Relaxed crystal structures

Y2CrZrO6 (P21/c), relaxed in r2SCAN:
{"group": "P2_1/n", "cell": {"a": 5.447, "b": 5.899, "c": 7.699, "beta": 90.3}, "sites": [["Y", "4e", 0.9834, 0.0711, 0.2467], ["Cr", "2b", 0.5, 0, 0], ["Zr", "2c", 0, 0.5, 0], ["O", "4e", 0.1296, 0.4429, 0.2554], ["O", "4e", 0.6886, 0.3285, 0.0684], ["O", "4e", 0.179, 0.1882, 0.9408]]}

CaYMnZrO6 (Cc), relaxed in r2SCAN:
{"group": "Cc", "cell": {"a": 10.825, "b": 11.385, "c": 9.472, "beta": 124.09}, "sites": [["Y", "4a", 0.384, 0.148, 0.25], ["Y", "4a", 0.8913, 0.1702, 0.26], ["Ca", "4a", 0.5972, 0.9051, 0.2403], ["Ca", "4a", 0.1374, 0.9025, 0.259], ["Mn", "4a", 0.2487, 0.8738, -0.0014], ["Mn", "4a", 0.5046, 0.1233, 1.0041], ["Zr", "4a", 0.7548, 0.8794, 1.0035], ["Zr", "4a", -0.0028, 0.1215, -0.0016], ["O", "4a", 0.3804, 0.0366, 0.0537], ["O", "4a", 0.1147, 0.7198, 0.9478], ["O", "4a", 0.0719, 0.9682, 0.9496], ["O", "4a", 0.4204, 0.7732, 0.0535], ["O", "4a", 0.8841, 0.0295, 0.0815], ["O", "4a", 0.6169, 0.7283, 0.9378], ["O", "4a", 0.5642, 0.9722, 0.9415], ["O", "4a", 0.929, 0.7692, 0.0534], ["O", "4a", 0.3267, 0.8623, 0.2345], ["O", "4a", 0.8172, 0.846, 0.2529], ["O", "4a", 0.6976, 0.1004, 0.2591], ["O", "4a", 0.1847, 0.1092, 0.257]]}

Ca2Y2MnFeZr2O12 (Cc), relaxed in r2SCAN:
{"group": "Cc", "cell": {"a": 10.871, "b": 11.455, "c": 9.434, "beta": 124.66}, "sites": [["Y", "4a", 0.384, 0.1495, 0.25], ["Y", "4a", 0.8946, 0.171, 0.2645], ["Ca", "4a", 0.6001, 0.904, 0.2449], ["Ca", "4a", 0.1417, 0.9025, 0.2642], ["Mn", "4a", 0.2523, 0.8748, 0.0031], ["Fe", "4a", 0.5117, 0.1209, 1.0097], ["Zr", "4a", 0.7565, 0.8796, 0.0059], ["Zr", "4a", 0.9994, 0.1216, 0.0019], ["O", "4a", 0.3769, 0.0373, 0.0546], ["O", "4a", 0.1172, 0.7239, 0.9478], ["O", "4a", 0.0725, 0.9692, 0.9531], ["O", "4a", 0.423, 0.7737, 0.0569], ["O", "4a", 0.8804, 0.0316, 0.0785], ["O", "4a", 0.6192, 0.7277, 0.9419], ["O", "4a", 0.5644, 0.9699, 0.9411], ["O", "4a", 0.9289, 0.7731, 0.055], ["O", "4a", 0.3305, 0.8616, 0.2406], ["O", "4a", 0.8171, 0.8469, 0.2545], ["O", "4a", 0.6928, 0.1016, 0.2536], ["O", "4a", 0.1871, 0.1084, 0.2625]]}

NaCaY2Mn2Zr2O12 (Cc), relaxed in r2SCAN:
{"group": "Cc", "cell": {"a": 10.77, "b": 11.254, "c": 9.428, "beta": 124.68}, "sites": [["Y", "4a", 0.3853, 0.1441, 0.2542], ["Y", "4a", 0.884, 0.1721, 0.25], ["Ca", "4a", 0.6048, 0.9014, 0.2464], ["Na", "4a", 0.1399, 0.8945, 0.261], ["Mn", "4a", 0.2488, 0.8774, -0.0023], ["Mn", "4a", 0.5012, 0.1211, 0.9994], ["Zr", "4a", 0.7567, 0.8757, 0.0018], ["Zr", "4a", 1.0013, 0.1163, -0.0034], ["O", "4a", 0.3841, 0.0294, 0.0576], ["O", "4a", 0.1217, 0.725, 0.9566], ["O", "4a", 0.0732, 0.9656, 0.9426], ["O", "4a", 0.4132, 0.778, 0.0491], ["O", "4a", 0.8652, 0.0361, 0.057], ["O", "4a", 0.6064, 0.7359, 0.9329], ["O", "4a", 0.567, 0.978, 0.9479], ["O", "4a", 0.9218, 0.7613, 0.041], ["O", "4a", 0.3436, 0.8674, 0.2571], ["O", "4a", 0.817, 0.8464, 0.2474], ["O", "4a", 0.6795, 0.1055, 0.2419], ["O", "4a", 0.1798, 0.1146, 0.2514]]}

CaYMnZrO6 (Cc), relaxed in r2SCAN:
{"group": "Cc", "cell": {"a": 11.417, "b": 10.979, "c": 7.85, "beta": 89.04}, "sites": [["Y", "4a", 0.5325, 0.7344, 0.2825], ["Y", "4a", 0.5357, 0.2661, 0.2471], ["Ca", "4a", 0.2583, 0.0002, 0.2622], ["Ca", "4a", 0.7869, -0.0029, 0.2672], ["Mn", "4a", 0.0037, 0.0049, 0.0027], ["Mn", "4a", 0.2606, 0.7507, -0.0077], ["Zr", "4a", 0.2561, 0.2485, -0.0026], ["Zr", "4a", 0.4967, -0.0092, -0.0171], ["O", "4a", 0.1433, 0.8877, 0.9611], ["O", "4a", 0.3531, 0.604, 0.0248], ["O", "4a", 0.3334, 0.0843, 0.0179], ["O", "4a", 0.6444, 0.8929, 0.9134], ["O", "4a", 0.0918, 0.1538, 0.0236], ["O", "4a", 0.405, 0.3549, 0.9784], ["O", "4a", 0.4012, 0.849, 0.8781], ["O", "4a", 0.5801, 0.1526, 0.0267], ["O", "4a", 0.0036, 0.975, 0.2505], ["O", "4a", 0.2443, 0.7885, 0.2363], ["O", "4a", 0.2231, 0.297, 0.2456], ["O", "4a", 0.4816, 0.9271, 0.2265]]}

NaCaY2Mn2Zr2O12 (P1), relaxed in r2SCAN:
{"group": "P1", "cell": {"a": 7.725, "b": 7.794, "c": 7.804, "alpha": 89.46, "beta": 89.41, "gamma": 88.09}, "sites": [["Na", "1a", 0, 0, 0], ["Na", "1a", 0.4926, 0.9936, 0.0153], ["Ca", "1a", 0.0556, 0.5214, 0.4738], ["Ca", "1a", 0.5355, 0.5359, 0.4786], ["Y", "1a", 0.0428, 0.0411, 0.4703], ["Y", "1a", 0.5007, 0.4586, 0.0091], ["Y", "1a", 0.5532, 0.0427, 0.4774], ["Y", "1a", 0.9766, 0.4701, 0.9928], ["Mn", "1a", 0.2668, 0.2523, 0.2375], ["Mn", "1a", 0.2688, 0.7579, 0.2366], ["Mn", "1a", 0.7639, 0.2572, 0.738], ["Mn", "1a", 0.7668, 0.2578, 0.2388], ["Zr", "1a", 0.266, 0.2511, 0.7421], ["Zr", "1a", 0.2683, 0.7572, 0.7478], ["Zr", "1a", 0.7683, 0.7633, 0.7388], ["Zr", "1a", 0.7722, 0.763, 0.2329], ["O", "1a", 0.0012, 0.3137, 0.701], ["O", "1a", 0.0163, 0.2959, 0.2806], ["O", "1a", 0.0187, 0.6773, 0.7909], ["O", "1a", 0.0322, 0.6957, 0.1841], ["O", "1a", 0.1827, 0.006, 0.7545], ["O", "1a", 0.1945, 0.7867, 0.4727], ["O", "1a", 0.2147, 0.0049, 0.2093], ["O", "1a", 0.2365, 0.3175, 0.998], ["O", "1a", 0.2939, 0.1976, 0.4781], ["O", "1a", 0.3203, 0.5056, 0.2742], ["O", "1a", 0.3227, 0.5022, 0.6863], ["O", "1a", 0.343, 0.7173, 0.9983], ["O", "1a", 0.5068, 0.8051, 0.2954], ["O", "1a", 0.5136, 0.8156, 0.6627], ["O", "1a", 0.5164, 0.2192, 0.2014], ["O", "1a", 0.5254, 0.2032, 0.7769], ["O", "1a", 0.7072, 0.2897, 0.4797], ["O", "1a", 0.7078, 0.4998, 0.8011], ["O", "1a", 0.7258, 0.5011, 0.1838], ["O", "1a", 0.7349, 0.8231, 0.986], ["O", "1a", 0.8051, 0.0168, 0.2983], ["O", "1a", 0.806, 0.6872, 0.4855], ["O", "1a", 0.8104, 0.0178, 0.6636], ["O", "1a", 0.814, 0.2359, 0.9974]]}

Ca4Y4Mn2Fe3Zr3O24 (Cc), relaxed in r2SCAN:
{"group": "Cc", "cell": {"a": 11.337, "b": 10.8, "c": 16.335, "beta": 109.75}, "sites": [["Y", "4a", 0.346, 0.9008, 0.125], ["Y", "4a", 0.3301, 0.3624, 0.1174], ["Y", "4a", 0.4004, 0.8727, 0.3824], ["Y", "4a", 0.3965, 0.3602, 0.3693], ["Ca", "4a", 0.0888, 0.1227, 0.1189], ["Ca", "4a", 0.0743, 0.6118, 0.1211], ["Ca", "4a", 0.1572, 0.1335, 0.3779], ["Ca", "4a", 0.1504, 0.631, 0.3779], ["Mn", "4a", -0.0046, 0.8769, -0.0004], ["Mn", "4a", 0.24, 0.1204, -0.0019], ["Fe", "4a", -0.0032, 0.3692, -0.0003], ["Fe", "4a", 0.3706, 0.1208, 0.2538], ["Fe", "4a", 0.1184, 0.3729, 0.2479], ["Zr", "4a", 0.2433, 0.6241, 0.0007], ["Zr", "4a", 0.1187, 0.8758, 0.2474], ["Zr", "4a", 0.3704, 0.6272, 0.2505], ["O", "4a", 0.1678, 0.9734, 0.0262], ["O", "4a", 0.8224, 0.7637, 0.9769], ["O", "4a", 0.073, 0.7251, 0.9717], ["O", "4a", 0.9047, 0.0132, 0.0294], ["O", "4a", 0.1579, 0.4672, 0.0281], ["O", "4a", 0.84, 0.269, 0.9705], ["O", "4a", 0.0817, 0.2128, 0.9732], ["O", "4a", 0.8982, 0.5256, 0.02], ["O", "4a", 0.2657, 0.9681, 0.2272], ["O", "4a", 0.9726, 0.7792, 0.2694], ["O", "4a", 0.238, 0.7252, 0.286], ["O", "4a", 0.0097, 0.0325, 0.2209], ["O", "4a", 0.2637, 0.4666, 0.2201], ["O", "4a", 0.9829, 0.2837, 0.2821], ["O", "4a", 0.2371, 0.2259, 0.2746], ["O", "4a", 0.0033, 0.524, 0.2221], ["O", "4a", 0.0328, 0.8235, 0.1186], ["O", "4a", 0.2906, 0.1636, 0.1187], ["O", "4a", 0.0362, 0.3293, 0.1234], ["O", "4a", 0.2842, 0.6963, 0.1256], ["O", "4a", 0.1988, 0.9254, 0.3785], ["O", "4a", 0.4492, 0.0743, 0.3765], ["O", "4a", 0.2046, 0.4253, 0.3726], ["O", "4a", 0.451, 0.5664, 0.3812]]}

Ca4Y4Mn2Fe2GaZr3O24 (Cc), relaxed in r2SCAN:
{"group": "Cc", "cell": {"a": 11.325, "b": 10.744, "c": 16.334, "beta": 109.04}, "sites": [["Y", "4a", 0.344, 0.8935, 0.12], ["Y", "4a", 0.3388, 0.3742, 0.1144], ["Y", "4a", 0.4088, 0.872, 0.3862], ["Y", "4a", 0.4091, 0.3601, 0.3835], ["Ca", "4a", 0.0918, 0.1179, 0.1173], ["Ca", "4a", 0.0818, 0.6206, 0.1132], ["Ca", "4a", 0.1685, 0.1327, 0.3881], ["Ca", "4a", 0.1604, 0.6312, 0.3854], ["Mn", "4a", 1.0015, 0.8784, 0.9995], ["Mn", "4a", 0.247, 0.1247, 1.0012], ["Fe", "4a", 1.0027, 0.3745, 1.0004], ["Fe", "4a", 0.3768, 0.1235, 0.2536], ["Ga", "4a", 0.2495, 0.6259, 0.0027], ["Zr", "4a", 0.1263, 0.3757, 0.2516], ["Zr", "4a", 0.1248, 0.8752, 0.2509], ["Zr", "4a", 0.3756, 0.6261, 0.2504], ["O", "4a", 0.1738, 0.977, 0.0274], ["O", "4a", 0.8334, 0.7647, 0.9796], ["O", "4a", 0.0813, 0.7259, 0.9745], ["O", "4a", 0.9115, 0.0171, 0.0256], ["O", "4a", 0.1655, 0.4748, 0.0276], ["O", "4a", 0.8441, 0.268, 0.9773], ["O", "4a", 0.0919, 0.2166, 0.976], ["O", "4a", 0.9036, 0.5257, 0.0213], ["O", "4a", 0.2715, 0.9679, 0.2263], ["O", "4a", 0.9796, 0.7817, 0.2761], ["O", "4a", 0.2426, 0.7222, 0.2868], ["O", "4a", 0.0138, 0.0318, 0.2201], ["O", "4a", 0.2692, 0.4657, 0.2199], ["O", "4a", 0.9839, 0.2853, 0.2835], ["O", "4a", 0.2443, 0.2221, 0.281], ["O", "4a", 0.0073, 0.5287, 0.2188], ["O", "4a", 0.0415, 0.8289, 0.1207], ["O", "4a", 0.2948, 0.1728, 0.1202], ["O", "4a", 0.0404, 0.3261, 0.1233], ["O", "4a", 0.292, 0.6863, 0.1231], ["O", "4a", 0.2075, 0.9234, 0.3815], ["O", "4a", 0.4553, 0.0745, 0.3778], ["O", "4a", 0.2113, 0.4237, 0.3805], ["O", "4a", 0.4584, 0.5661, 0.3807]]}

Sr4Y4Mn2Fe2GaZr3O24 (Cc), relaxed in r2SCAN:
{"group": "Cc", "cell": {"a": 11.377, "b": 10.979, "c": 16.547, "beta": 109.39}, "sites": [["Y", "4a", 0.344, 0.8946, 0.12], ["Y", "4a", 0.3369, 0.3707, 0.1118], ["Y", "4a", 0.4145, 0.8723, 0.3832], ["Y", "4a", 0.4164, 0.3622, 0.3794], ["Sr", "4a", 0.0879, 0.1209, 0.1156], ["Sr", "4a", 0.0793, 0.6221, 0.1135], ["Sr", "4a", 0.1779, 0.1317, 0.3842], ["Sr", "4a", 0.169, 0.6291, 0.3816], ["Mn", "4a", 1.0015, 0.8772, 0.9971], ["Mn", "4a", 0.252, 0.1228, 0.9991], ["Fe", "4a", 1.0025, 0.3735, 0.9971], ["Fe", "4a", 0.3795, 0.123, 0.2519], ["Ga", "4a", 0.2553, 0.6234, 0.001], ["Zr", "4a", 0.1297, 0.376, 0.2495], ["Zr", "4a", 0.1274, 0.876, 0.2487], ["Zr", "4a", 0.3789, 0.6268, 0.2477], ["O", "4a", 0.1752, 0.9779, 0.0248], ["O", "4a", 0.8459, 0.756, 0.981], ["O", "4a", 0.0849, 0.7265, 0.9731], ["O", "4a", 0.9038, 0.0064, 0.0217], ["O", "4a", 0.1674, 0.4751, 0.0242], ["O", "4a", 0.8597, 0.2566, 0.9769], ["O", "4a", 0.0976, 0.217, 0.9744], ["O", "4a", 0.8978, 0.5168, 0.0155], ["O", "4a", 0.2736, 0.9699, 0.2249], ["O", "4a", 0.9837, 0.78, 0.2728], ["O", "4a", 0.2456, 0.7269, 0.2763], ["O", "4a", 0.0217, 0.0314, 0.2293], ["O", "4a", 0.2718, 0.4692, 0.2183], ["O", "4a", 0.9879, 0.2836, 0.2802], ["O", "4a", 0.248, 0.2272, 0.2701], ["O", "4a", 0.01, 0.5249, 0.2254], ["O", "4a", 0.0437, 0.8408, 0.1191], ["O", "4a", 0.3067, 0.1694, 0.1175], ["O", "4a", 0.0422, 0.3409, 0.121], ["O", "4a", 0.3053, 0.6856, 0.1201], ["O", "4a", 0.2107, 0.9121, 0.3789], ["O", "4a", 0.4487, 0.075, 0.3759], ["O", "4a", 0.2154, 0.4113, 0.378], ["O", "4a", 0.4513, 0.5688, 0.3791]]}

Sr4Y4Mn2Fe3Zr3O24 (Cc), relaxed in r2SCAN:
{"group": "Cc", "cell": {"a": 11.351, "b": 11.046, "c": 16.534, "beta": 109.64}, "sites": [["Sr", "4a", 0.346, 0.8955, 0.125], ["Sr", "4a", 0.3266, 0.367, 0.1215], ["Y", "4a", 0.414, 0.8729, 0.3824], ["Y", "4a", 0.417, 0.3639, 0.3754], ["Y", "4a", 0.1054, 0.1237, 0.1165], ["Y", "4a", 0.0811, 0.6143, 0.1182], ["Sr", "4a", 0.1771, 0.135, 0.3728], ["Sr", "4a", 0.1679, 0.6296, 0.373], ["Mn", "4a", 0.0047, 0.8758, -0.0016], ["Mn", "4a", 0.2538, 0.1225, -0.003], ["Fe", "4a", 0.0052, 0.3731, -0.0018], ["Fe", "4a", 0.3829, 0.1259, 0.2519], ["Fe", "4a", 0.1295, 0.3771, 0.2458], ["Zr", "4a", 0.2563, 0.6249, -0.0003], ["Zr", "4a", 0.1261, 0.8811, 0.2461], ["Zr", "4a", 0.3816, 0.6316, 0.2496], ["O", "4a", 0.1621, 0.9893, 0.0206], ["O", "4a", 0.8445, 0.7566, 0.9745], ["O", "4a", 0.0859, 0.731, 0.9722], ["O", "4a", 0.921, 0.0192, 0.0249], ["O", "4a", 0.1511, 0.4847, 0.0208], ["O", "4a", 0.8601, 0.2654, 0.975], ["O", "4a", 0.0985, 0.2191, 0.9778], ["O", "4a", 0.9122, 0.528, 0.017], ["O", "4a", 0.2578, 0.9942, 0.2258], ["O", "4a", 0.9895, 0.7845, 0.2756], ["O", "4a", 0.2567, 0.7454, 0.2795], ["O", "4a", 0.0181, 0.0403, 0.2155], ["O", "4a", 0.2529, 0.4936, 0.2217], ["O", "4a", 0.9935, 0.2886, 0.2787], ["O", "4a", 0.2535, 0.2419, 0.2647], ["O", "4a", 0.0188, 0.5367, 0.222], ["O", "4a", 0.0538, 0.8203, 0.1192], ["O", "4a", 0.3031, 0.1542, 0.1164], ["O", "4a", 0.0614, 0.3258, 0.1224], ["O", "4a", 0.2856, 0.679, 0.1233], ["O", "4a", 0.2086, 0.9186, 0.3778], ["O", "4a", 0.4487, 0.0773, 0.3731], ["O", "4a", 0.2167, 0.4119, 0.3723], ["O", "4a", 0.4524, 0.5692, 0.3776]]}

Sr4Y4Mn2Fe3Zr3O24 (Cc), relaxed in HSE06:
{"group": "Cc", "cell": {"a": 11.331, "b": 11.033, "c": 16.501, "beta": 109.58}, "sites": [["Sr", "4a", 0.346, 0.8955, 0.125], ["Sr", "4a", 0.3266, 0.3684, 0.1215], ["Y", "4a", 0.4142, 0.8728, 0.3827], ["Y", "4a", 0.4165, 0.3645, 0.3749], ["Y", "4a", 0.1047, 0.1237, 0.1157], ["Y", "4a", 0.0814, 0.615, 0.1179], ["Sr", "4a", 0.1773, 0.1351, 0.3726], ["Sr", "4a", 0.1676, 0.6301, 0.3722], ["Mn", "4a", 0.0047, 0.876, -0.0018], ["Mn", "4a", 0.2535, 0.1228, -0.0033], ["Fe", "4a", 0.0051, 0.3732, -0.0022], ["Fe", "4a", 0.3826, 0.1267, 0.2513], ["Fe", "4a", 0.1298, 0.3776, 0.246], ["Zr", "4a", 0.2562, 0.6248, -0.0007], ["Zr", "4a", 0.1264, 0.8818, 0.2459], ["Zr", "4a", 0.3816, 0.6321, 0.2495], ["O", "4a", 0.1649, 0.991, 0.021], ["O", "4a", 0.8417, 0.7551, 0.9734], ["O", "4a", 0.0859, 0.7305, 0.9725], ["O", "4a", 0.921, 0.0196, 0.0244], ["O", "4a", 0.1511, 0.4852, 0.021], ["O", "4a", 0.8599, 0.2647, 0.9743], ["O", "4a", 0.0985, 0.2176, 0.9769], ["O", "4a", 0.9116, 0.5295, 0.0171], ["O", "4a", 0.2565, 0.9954, 0.2247], ["O", "4a", 0.99, 0.7848, 0.2753], ["O", "4a", 0.2569, 0.7465, 0.2789], ["O", "4a", 0.0178, 0.0401, 0.2157], ["O", "4a", 0.253, 0.4945, 0.222], ["O", "4a", 0.9937, 0.2883, 0.2786], ["O", "4a", 0.2546, 0.2429, 0.2658], ["O", "4a", 0.018, 0.5369, 0.2209], ["O", "4a", 0.0536, 0.8209, 0.1191], ["O", "4a", 0.3014, 0.1567, 0.1154], ["O", "4a", 0.061, 0.3253, 0.122], ["O", "4a", 0.2863, 0.6783, 0.123], ["O", "4a", 0.2092, 0.9193, 0.3776], ["O", "4a", 0.4495, 0.0764, 0.373], ["O", "4a", 0.2166, 0.413, 0.3724], ["O", "4a", 0.4526, 0.5699, 0.3774]]}

Sr4Y4Mn2Fe3Zr3O24 (P21/c), relaxed in r2SCAN:
{"group": "P2_1/c", "cell": {"a": 31.217, "b": 5.496, "c": 5.683, "beta": 89.72}, "sites": [["Sr", "4e", 0.068, 0.9933, 0.0302], ["Sr", "4e", 0.2037, 0.0036, 0.9628], ["Y", "4e", 0.3211, 0.9901, 0.067], ["Y", "4e", 0.4402, 0.0152, 0.9328], ["Zr", "2c", 0, 0.5, 0], ["Zr", "4e", 0.1356, 0.4988, -0.0036], ["Mn", "4e", 0.2633, 0.491, 0.0013], ["Fe", "4e", 0.3818, 0.5062, 0], ["Fe", "2d", 0.5, 0.5, 0], ["O", "4e", 0.0078, 0.6884, 0.3081], ["O", "4e", 0.128, 0.6893, 0.3038], ["O", "4e", 0.1429, 0.3132, 0.6862], ["O", "4e", 0.2758, 0.7164, 0.2898], ["O", "4e", 0.2573, 0.2903, 0.7087], ["O", "4e", 0.3689, 0.6913, 0.3118], ["O", "4e", 0.3937, 0.3066, 0.6949], ["O", "4e", 0.5137, 0.6954, 0.3061], ["O", "4e", 0.0679, 0.4486, 0.9839], ["O", "4e", 0.2036, 0.5504, 0.0108], ["O", "4e", 0.322, 0.4021, 0.9681], ["O", "4e", 0.4409, 0.614, 0.0438]]}
